Relaxed structures: In0.125Ga0.875As0.6875P0.3125/Al0.25Ga0.75As on GaAs(001)

Each layer is strained to the substrate's lattice, and an alloy is one quasirandom cell.

A superlattice of the two layers (Al7As42Ga38In3P6), relaxed in r2SCAN:
96
Lattice="7.9917 0 0 0 7.9917 0 0 0 33.8522" pbc="T T T"
Ga 4.01 0.011 0.724
Ga 4.003 3.988 0.731
Ga 7.985 3.999 0.703
In 7.977 7.987 0.683
As 1.987 3.995 2.131
As 2.075 0.002 2.184
As 5.917 0.012 2.231
As 6.005 3.989 2.153
Ga 1.966 2.001 3.562
Ga 6.024 2.016 3.622
Ga 2.009 5.992 3.557
Ga 5.984 5.98 3.583
P 0.031 1.991 4.938
As 3.963 2.004 4.965
As 0.012 6.005 4.968
As 3.984 5.994 4.988
Ga 0.019 0.062 6.346
Ga 0.066 3.938 6.304
Ga 3.974 0.015 6.394
Ga 3.929 3.989 6.355
P 6.005 0.09 7.649
As 5.996 3.91 7.626
P 1.996 3.993 7.714
P 1.983 7.99 7.734
Ga 2.008 2.006 9.039
Ga 5.978 1.969 9.066
Ga 1.97 5.977 9.071
In 6.022 6.022 9.111
As 0.006 2.073 10.423
As 3.985 1.986 10.502
P 0.112 5.904 10.506
As 3.893 6.004 10.595
Ga 0.028 4.014 11.898
In 0.035 7.966 11.931
Ga 3.962 0.028 11.983
Ga 3.98 3.968 11.951
As 6.014 3.993 13.326
As 5.919 0.004 13.426
As 1.987 3.97 13.374
As 2.074 0.021 13.497
Ga 6.033 2.022 14.803
Ga 2.013 5.961 14.801
Ga 5.978 5.969 14.776
Ga 1.96 2.027 14.862
As 4.011 2.026 16.206
P 7.978 2.006 16.189
As 4.003 5.965 16.214
As 7.984 5.989 16.179
Al 7.987 0.045 17.544
Ga 4.003 0.004 17.585
Ga 4.002 3.991 17.636
Ga 7.983 3.955 17.558
As 1.985 0.009 18.975
As 6.007 0.007 18.986
As 1.978 3.987 19
As 6.011 3.989 19.011
Al 1.996 1.992 20.403
Ga 5.996 1.993 20.418
Al 1.987 6 20.385
Ga 6.005 5.999 20.402
As 0.005 1.995 21.82
As 3.992 1.998 21.816
As 0.005 5.997 21.815
As 3.993 5.995 21.795
Ga 3.999 4.002 23.221
Ga 7.991 3.998 23.226
Ga 3.998 7.986 23.222
Ga 7.99 7.99 23.227
As 1.997 0.001 24.633
As 2 3.996 24.636
As 5.994 3.998 24.637
As 5.996 7.99 24.634
Al 1.993 1.996 26.044
Ga 5.997 1.996 26.045
Ga 1.995 5.996 26.042
Ga 5.998 5.996 26.046
As 3.994 1.986 27.443
As 3.996 6.004 27.446
As 0.001 1.993 27.466
As 0 6 27.466
Ga 3.997 3.995 28.827
Al 0.002 0 28.889
Ga 3.999 0.001 28.876
Ga 0.001 3.998 28.872
As 2.003 -0.001 30.305
As 2.026 3.997 30.261
As 5.967 3.997 30.254
As 5.99 7.99 30.3
Al 2.021 2.018 31.689
Ga 5.968 2.019 31.689
Al 2.025 5.975 31.694
Ga 5.959 5.972 31.692
As 7.99 2.096 33.042
As 7.986 5.893 33.036
As 3.996 2.003 33.144
As 3.996 5.992 33.162
